Relaxed point defects in In4Te3 (Pnnm)

Each is one defect in a periodic cell, named by the atoms that it adds and removes. Nearby atoms may have rearranged, and its site needn't be the most stable one. Unless it was free, the lattice is the bulk crystal's, which may come from another functional.

One interstitial N atom (In48NTe36, charge -3), loosely relaxed in r2SCAN+rVV10:
85
Lattice="-12.8379 0 0 0 0 -13.3631 0 -15.7131 0" pbc="T T T"
Te -4.668 -12.305 -13.356
Te -4.815 -6.16 -13.354
In -12.771 -12.638 -13.341
In -2.184 -10.788 -13.34
In -11.509 -8.995 -13.349
N -3.216 -8.88 -13.344
In -1.59 -7.257 -13.338
In -4.351 -8.471 -11.524
In -5.081 -14.606 -11.168
In -6.747 -4.936 -11.206
Te -10.973 -1.152 -11.192
In -7.826 -1.138 -11.167
Te -1.905 -14.517 -11.148
In -8.363 -12.318 -11.14
Te -11.053 -11.398 -11.106
In -6.035 -10.696 -11.128
In -8.273 -7.256 -11.12
Te -11.047 -6.387 -11.123
Te -1.822 -4.348 -11.131
In -4.472 -3.302 -11.113
Te -1.474 -9.393 -10.743
Te -4.515 -6.757 -9.02
In -0.375 -2.959 -8.974
In -10.937 -15.169 -8.91
Te -8.188 -14.248 -8.927
In -12.447 -12.839 -8.861
Te -4.651 -12.213 -8.913
Te -8.213 -9.074 -8.926
In -11.467 -8.94 -8.908
In -1.403 -6.735 -8.911
In -10.86 -4.495 -8.898
Te -8.205 -3.526 -8.885
Te -4.61 -1.426 -8.875
In -1.828 -0.587 -8.911
In -1.968 -11.349 -8.797
In -5.071 -14.601 -6.665
Te -1.864 -14.533 -6.676
In -8.358 -12.37 -6.702
Te -11.018 -11.385 -6.674
In -6.054 -10.745 -6.689
Te -1.786 -9.404 -6.689
In -4.523 -8.406 -6.683
In -8.232 -7.293 -6.684
Te -10.984 -6.354 -6.675
In -6.689 -4.969 -6.697
Te -1.763 -4.289 -6.666
In -4.411 -3.332 -6.686
Te -10.937 -1.236 -6.688
In -7.797 -1.146 -6.68
In -1.984 -11.342 -4.58
In -10.939 -15.157 -4.471
Te -8.193 -14.222 -4.463
In -12.465 -12.838 -4.482
Te -4.67 -12.185 -4.454
Te -8.239 -9.079 -4.459
In -10.835 -4.481 -4.464
Te -8.17 -3.535 -4.473
Te -4.615 -1.439 -4.478
In -11.479 -8.96 -4.416
In -1.403 -6.765 -4.447
In -1.837 -0.589 -4.447
Te -4.52 -6.765 -4.334
In -0.35 -2.939 -4.35
Te -1.522 -9.425 -2.592
In -8.28 -7.269 -2.252
In -4.452 -3.328 -2.258
In -5.085 -14.58 -2.199
Te -1.905 -14.508 -2.216
In -8.375 -12.308 -2.231
Te -11.068 -11.396 -2.231
In -6.044 -10.693 -2.181
Te -11.045 -6.387 -2.243
In -6.715 -4.976 -2.171
Te -1.805 -4.367 -2.239
Te -10.982 -1.151 -2.197
In -7.813 -1.128 -2.225
In -4.345 -8.478 -1.815
In -11.102 -14.954 -0.012
Te -8.288 -14.213 -0.01
Te -8.309 -9.038 -0.003
In -10.907 -4.547 -0.003
Te -8.263 -3.508 -0.015
In -0.412 -3.002 0
Te -4.635 -1.457 -0.008
In -1.853 -0.606 -0.008

One interstitial N atom (In48NTe36, charge -1), loosely relaxed in r2SCAN+rVV10:
85
Lattice="-12.8379 0 0 0 0 -13.3631 0 -15.7131 0" pbc="T T T"
In -2.034 -11.227 -13.357
N -9.041 -10.386 -13.351
In -1.335 -6.86 -13.357
Te -4.557 -6.746 -13.357
Te -4.621 -1.516 -13.355
In -1.861 -0.629 -13.355
In -11.083 -9.334 -13.347
In -0.315 -2.958 -13.347
In -8.551 -11.802 -11.607
In -5.121 -14.6 -11.155
Te -11.017 -6.441 -11.157
Te -10.969 -1.21 -11.162
Te -1.927 -14.541 -11.141
Te -1.728 -9.4 -11.108
In -4.465 -8.479 -11.066
In -6.785 -4.855 -11.1
Te -1.77 -4.404 -11.149
In -4.409 -3.386 -11.143
In -7.81 -1.015 -11.126
Te -11.288 -11.527 -11.023
In -6.006 -10.799 -10.988
In -8.237 -7.21 -11.02
Te -8.258 -14.168 -9.004
In -10.839 -4.533 -8.971
In -10.925 -15.183 -8.889
Te -4.678 -12.257 -8.862
In -2.011 -11.274 -8.88
Te -8.329 -9.095 -8.908
In -11.519 -9.033 -8.918
In -1.369 -6.761 -8.861
Te -4.521 -6.652 -8.876
Te -8.205 -3.466 -8.901
In -0.321 -2.942 -8.924
Te -4.623 -1.515 -8.917
In -1.871 -0.625 -8.931
In -12.601 -12.96 -8.774
In -5.162 -14.703 -6.669
Te -1.955 -14.594 -6.667
In -8.436 -12.493 -6.681
Te -11.083 -11.42 -6.68
In -6.189 -10.782 -6.672
Te -1.849 -9.377 -6.674
In -4.609 -8.466 -6.673
In -8.305 -7.267 -6.698
Te -11.057 -6.352 -6.702
In -6.817 -4.901 -6.693
Te -1.782 -4.329 -6.689
In -4.46 -3.374 -6.678
Te -10.959 -1.287 -6.681
In -7.814 -0.872 -6.693
In -12.599 -12.953 -4.603
In -10.93 -15.179 -4.471
Te -4.68 -12.257 -4.49
In -2.011 -11.271 -4.464
Te -8.342 -9.084 -4.485
In -11.534 -9.007 -4.481
In -1.381 -6.737 -4.483
Te -4.523 -6.639 -4.473
Te -8.227 -3.489 -4.468
Te -8.253 -14.195 -4.385
In -10.848 -4.565 -4.414
In -0.307 -2.946 -4.443
Te -4.632 -1.517 -4.433
In -1.874 -0.646 -4.426
Te -11.289 -11.489 -2.356
In -6.023 -10.793 -2.369
In -8.239 -7.219 -2.353
In -4.475 -8.477 -2.291
In -6.784 -4.864 -2.28
In -7.805 -1.023 -2.264
In -5.117 -14.598 -2.194
Te -1.917 -14.554 -2.215
Te -1.738 -9.39 -2.247
Te -11.014 -6.456 -2.205
Te -1.768 -4.383 -2.213
In -4.413 -3.384 -2.212
Te -10.965 -1.213 -2.215
In -8.563 -11.767 -1.719
In -10.957 -15.11 -0.005
Te -8.244 -14.148 -0.01
In -12.62 -12.881 -0.036
Te -4.692 -12.158 -0.005
Te -7.649 -8.848 -0.006
In -10.833 -4.556 -0.008
Te -8.194 -3.532 -0.004

One interstitial N atom (In48NTe36, charge -2, atomic moments summing to 0.6 μB), loosely relaxed in r2SCAN+rVV10:
85
Lattice="-12.8379 0 0 0 0 -13.3631 0 -15.7131 0" pbc="T T T"
In -2.172 -10.792 -13.362
In -12.759 -12.645 -13.337
N -3.219 -8.875 -13.312
In -1.617 -7.207 -13.334
Te -4.794 -6.196 -13.347
In -4.371 -8.475 -11.492
In -5.078 -14.613 -11.165
Te -1.905 -14.518 -11.153
In -6.024 -10.734 -11.159
In -6.758 -4.928 -11.174
Te -10.985 -1.147 -11.193
In -7.842 -1.13 -11.168
In -8.368 -12.324 -11.148
Te -11.054 -11.392 -11.112
In -8.27 -7.259 -11.116
Te -11.046 -6.394 -11.116
Te -1.81 -4.365 -11.125
In -4.462 -3.318 -11.117
Te -1.461 -9.327 -10.767
Te -4.538 -6.765 -8.995
In -0.361 -2.942 -8.975
In -10.938 -15.162 -8.911
Te -8.186 -14.243 -8.936
In -12.457 -12.838 -8.87
Te -4.637 -12.198 -8.919
Te -8.235 -9.081 -8.921
In -11.438 -8.994 -8.919
In -1.46 -6.717 -8.901
In -10.853 -4.491 -8.91
Te -8.196 -3.516 -8.886
Te -4.614 -1.445 -8.88
In -1.837 -0.583 -8.911
In -1.961 -11.315 -8.814
In -5.073 -14.595 -6.671
Te -1.873 -14.521 -6.681
In -8.364 -12.378 -6.701
Te -11.023 -11.393 -6.667
In -6.058 -10.764 -6.689
Te -1.778 -9.382 -6.686
In -4.529 -8.43 -6.664
In -8.239 -7.294 -6.687
Te -10.999 -6.369 -6.699
In -6.691 -4.973 -6.69
Te -1.757 -4.291 -6.677
In -4.411 -3.333 -6.681
Te -10.933 -1.23 -6.689
In -7.791 -1.137 -6.661
In -1.984 -11.33 -4.578
In -10.935 -15.158 -4.465
Te -8.187 -14.218 -4.45
In -12.478 -12.85 -4.471
Te -8.234 -9.076 -4.455
In -1.41 -6.751 -4.457
In -10.849 -4.492 -4.476
Te -8.185 -3.542 -4.474
Te -4.615 -1.44 -4.476
In -1.838 -0.581 -4.454
Te -4.668 -12.179 -4.444
In -11.447 -8.977 -4.425
In -0.35 -2.931 -4.36
Te -4.514 -6.774 -4.327
Te -1.51 -9.405 -2.577
In -8.279 -7.26 -2.254
In -4.451 -3.325 -2.258
In -5.074 -14.601 -2.211
Te -1.9 -14.511 -2.212
In -8.379 -12.297 -2.23
Te -11.071 -11.389 -2.231
In -6.036 -10.701 -2.168
Te -11.047 -6.388 -2.249
In -6.723 -4.962 -2.179
Te -1.804 -4.369 -2.242
Te -10.993 -1.157 -2.192
In -7.832 -1.137 -2.213
In -4.318 -8.481 -1.83
In -11.093 -14.957 -0.014
Te -8.279 -14.212 -0.018
Te -4.653 -12.304 -0.008
In -11.502 -8.979 0
Te -8.298 -9.032 -0.004
In -10.909 -4.548 -0.001
Te -8.26 -3.522 0
In -0.41 -3.001 -0.002
Te -4.637 -1.468 -0.003
In -1.858 -0.611 -0.006
